Relaxed surfaces of HfNbC2 (R3m)

Miller indices refer to the conventional cell with roughly a = 3.2 Å, c = 16.4 Å. A slab's termination, or an adsorbate's site, needn't be the most stable one. Unless it was free, the lattice is the bulk crystal's, which may come from another functional.

A (01-12) slab (12 C, 6 Hf and 6 Nb atoms), relaxed in r2SCAN with the first 8 atoms held:
24
Lattice="3.1828 0 0 0 5.827 0 0 0 29.3874" pbc="T T F"
C 0 4.939 12.731
Hf 1.591 3.213 13.126
C 0 1.702 13.592
Nb 1.591 0.137 14.04
C 1.591 4.07 15.347
Hf 0 2.344 15.742
C 1.591 0.832 16.208
Nb 0 5.095 16.656
C 0 0.984 7.99
Hf 1.591 5.185 8.057
C 0 3.714 8.328
Nb 1.591 2.159 8.721
C 1.591 5.772 10.188
Hf 0 4.134 10.581
C 1.591 2.58 10.922
Nb 0 1.048 11.388
C 0 3.179 17.971
Hf 1.591 1.473 18.306
C 0 5.821 18.835
Nb 1.591 4.244 19.25
C 1.591 2.25 20.793
Hf 0 0.6 20.911
C 1.591 4.971 21.52
Nb 0 3.541 21.641

A (01-15) slab (14 C, 7 Hf and 7 Nb atoms), relaxed in r2SCAN with the first 12 atoms held:
28
Lattice="3.1828 0 0 1.5914 7.189 0 0 0 28.249" pbc="T T F"
Nb 1.591 5.891 11.74
C 1.591 0.322 11.892
Hf 3.183 1.9 12.008
C 1.591 3.651 12.268
Nb 3.183 4.13 13.86
C 1.591 5.75 14.012
Hf 1.591 0.138 14.128
C 3.183 1.89 14.389
Nb 1.591 2.368 15.981
C 3.183 3.988 16.132
Hf 1.591 5.566 16.248
C 1.591 0.128 16.509
C 1.591 3.667 7.626
Nb 3.183 2.172 7.719
Hf 3.183 5.444 7.814
C 1.591 7.153 7.968
Nb 1.591 0.45 9.624
C 3.183 2.106 9.787
Hf 1.591 3.682 9.95
C 3.183 5.399 10.049
Nb 3.183 0.607 18.12
C 1.591 2.207 18.323
Hf 3.183 3.791 18.326
C 1.591 5.587 18.6
Nb 3.183 5.948 20.223
C 3.183 0.387 20.455
Hf 1.591 2.096 20.496
C 3.183 3.862 20.627

A (02-21) slab (16 C, 8 Hf and 8 Nb atoms), relaxed in r2SCAN with the first 13 atoms held:
32
Lattice="3.1828 0 0 -1.5914 11.0973 0 0 0 26.2135" pbc="T T F"
Hf 0 5.2 11.037
Nb 0 8.089 11.277
C 1.591 1.121 11.62
C 1.591 3.841 11.846
Hf 1.591 10.634 12.411
Nb 0 2.426 12.651
C 0 6.556 12.994
C 0 9.275 13.22
Hf 1.591 4.971 13.784
Nb 1.591 7.861 14.024
C 0 0.893 14.367
C 0 3.613 14.593
Hf 0 10.406 15.158
C 0 7.17 7.839
Hf 1.591 5.471 8.275
Nb 1.591 8.217 8.617
C 0 4.19 9.005
C 0 1.415 9.39
Hf 0 10.93 9.742
Nb 1.591 2.749 9.834
C 1.591 6.741 10.22
C 1.591 9.518 10.447
Nb 1.591 2.181 15.35
C 1.591 9.053 15.933
C 1.591 6.173 15.988
Hf 0 4.611 16.534
Nb 0 7.641 16.627
C 1.591 0.419 17.374
C 1.591 3.29 17.422
Nb 0 1.888 17.823
Hf 1.591 9.87 17.964
C 0 8.474 18.379

A (01-18) slab (14 C, 7 Hf and 7 Nb atoms), relaxed in r2SCAN with the first 9 atoms held:
28
Lattice="3.1828 0 0 0 9.198 0 0 0 25.9421" pbc="T T F"
C 1.591 3.668 11.338
Hf 0 5.176 11.814
C 1.591 6.82 12.471
Nb 1.591 9.122 12.474
C 0 1.465 12.995
Hf 1.591 2.973 13.471
C 0 4.618 14.128
Nb 0 6.919 14.131
C 1.591 8.461 14.652
Nb 0 6.84 7.547
C 1.591 8.167 7.983
C 0 4.917 8.141
Hf 0 0.524 8.606
C 1.591 2.001 9.215
Nb 1.591 4.136 9.164
C 0 5.816 9.496
Hf 1.591 7.403 10.206
C 0 9 10.75
Nb 0 2.135 10.882
Hf 0 0.766 15.04
C 1.591 2.447 15.732
Nb 1.591 4.758 15.743
C 0 6.276 16.389
Hf 1.591 7.951 16.821
C 0 0.299 17.262
Nb 0 2.379 17.321
C 1.591 3.903 18.006
Hf 0 5.311 18.316

A (01-12) slab (36 C, 18 Hf and 18 Nb atoms), relaxed in r2SCAN with the first 33 atoms held:
72
Lattice="6.6395 0 0 2.0624 8.3798 0 0 0 30.6943" pbc="T T F"
C 4.335 2.368 12.731
C 2.809 5.161 12.731
C 7.923 7.954 12.731
Hf 3.582 0.144 13.126
Hf 2.057 2.937 13.126
Hf 7.171 5.73 13.126
C 1.493 0.816 13.592
C 6.607 3.609 13.592
C 5.081 6.402 13.592
Nb 5.997 1.462 14.04
Nb 4.471 4.256 14.04
Nb 2.946 7.049 14.04
C 4.335 0.554 15.347
C 2.809 3.348 15.347
C 7.923 6.141 15.347
Hf 2.057 1.123 15.742
Hf 7.171 3.917 15.742
Hf 5.645 6.71 15.742
C 6.607 1.796 16.208
C 5.081 4.589 16.208
C 3.556 7.382 16.208
Nb 4.471 2.442 16.656
Nb 2.946 5.236 16.656
Nb 8.059 8.029 16.656
C 2.809 1.534 17.963
C 1.283 4.328 17.963
C 6.397 7.121 17.963
Hf 0.531 2.103 18.357
Hf 5.645 4.897 18.357
Hf 4.119 7.69 18.357
C 5.081 2.776 18.823
C 3.556 5.569 18.823
C 8.669 8.362 18.823
C 4.247 5.95 7.83
C 5.774 3.142 7.854
Hf 5.112 1.069 8.025
Hf 3.678 3.812 7.967
Hf 2.129 6.521 8.021
C 2.973 1.608 8.317
C 1.569 4.481 8.387
C 6.702 7.308 8.363
Nb 0.994 2.472 8.819
Nb 6.061 5.135 8.794
Nb 4.652 7.86 8.819
C 5.875 1.369 10.082
C 4.345 4.184 10.109
C 2.804 7.001 10.064
Hf 3.612 1.977 10.583
Hf 2.103 4.783 10.596
Hf 7.208 7.554 10.557
C 1.512 2.655 10.941
C 6.633 5.433 10.981
C 5.102 8.215 10.953
Nb 0.896 0.502 11.393
Nb 6.038 3.308 11.397
Nb 4.533 6.083 11.399
Nb 8.086 6.219 19.243
Nb 4.474 0.624 19.276
Nb 2.948 3.448 19.254
C 4.844 8.093 20.518
C 1.211 2.464 20.718
C 6.317 5.272 20.717
Hf 5.594 3.057 20.919
Hf 0.499 0.258 20.983
Hf 4.095 5.873 20.987
C 5.121 0.985 21.514
C 2.027 6.522 21.499
C 3.576 3.788 21.55
Nb 1.562 4.468 21.609
Nb 3.058 1.626 21.661
Nb 6.606 7.288 21.66
C 4.608 7.955 22.017
